Relaxed crystal structures

Cu2ZnSiO4 (Pmn21), no spin, relaxed in r2SCAN:
{"group": "Pmn2_1", "cell": {"a": 6.292, "b": 5.536, "c": 5.072}, "sites": [["Cu", "4b", 0.2923, 0.3902, 0.986], ["Zn", "2a", 0, 0.1845, 0.5323], ["Si", "2a", 0, 0.8654, 0.0247], ["O", "4b", 0.2101, 0.7235, 0.9131], ["O", "2a", 0, 0.1426, 0.9177], ["O", "2a", 0, 0.8615, 0.3499]]}

Li2ZnSiO4 (Pmn21), no spin, relaxed in r2SCAN:
{"group": "Pmn2_1", "cell": {"a": 6.073, "b": 5.366, "c": 4.939}, "sites": [["Li", "4b", 0.2486, 0.3328, 0.986], ["Zn", "2a", 0, 0.161, 0.4882], ["Si", "2a", 0, 0.8276, -0.0074], ["O", "4b", 0.22, 0.6812, 0.8829], ["O", "2a", 0, 0.1173, 0.8863], ["O", "2a", 0, 0.8262, 0.3234]]}

Zn2SiO4 (Pbca), relaxed in r2SCANh:
{"group": "Pbca", "cell": {"a": 6.098, "b": 10.887, "c": 9.659}, "sites": [["Zn", "8c", 0.0568, 0.1593, 0.1849], ["Zn", "8c", 0.1542, 0.563, 0.9193], ["Si", "8c", 0.1372, 0.6247, 0.6197], ["O", "8c", 0.0754, 0.1357, 0.9813], ["O", "8c", 0.0975, 0.5132, 0.7299], ["O", "8c", 0.1494, 0.0986, 0.5236], ["O", "8c", 0.1684, 0.7513, 0.215]]}
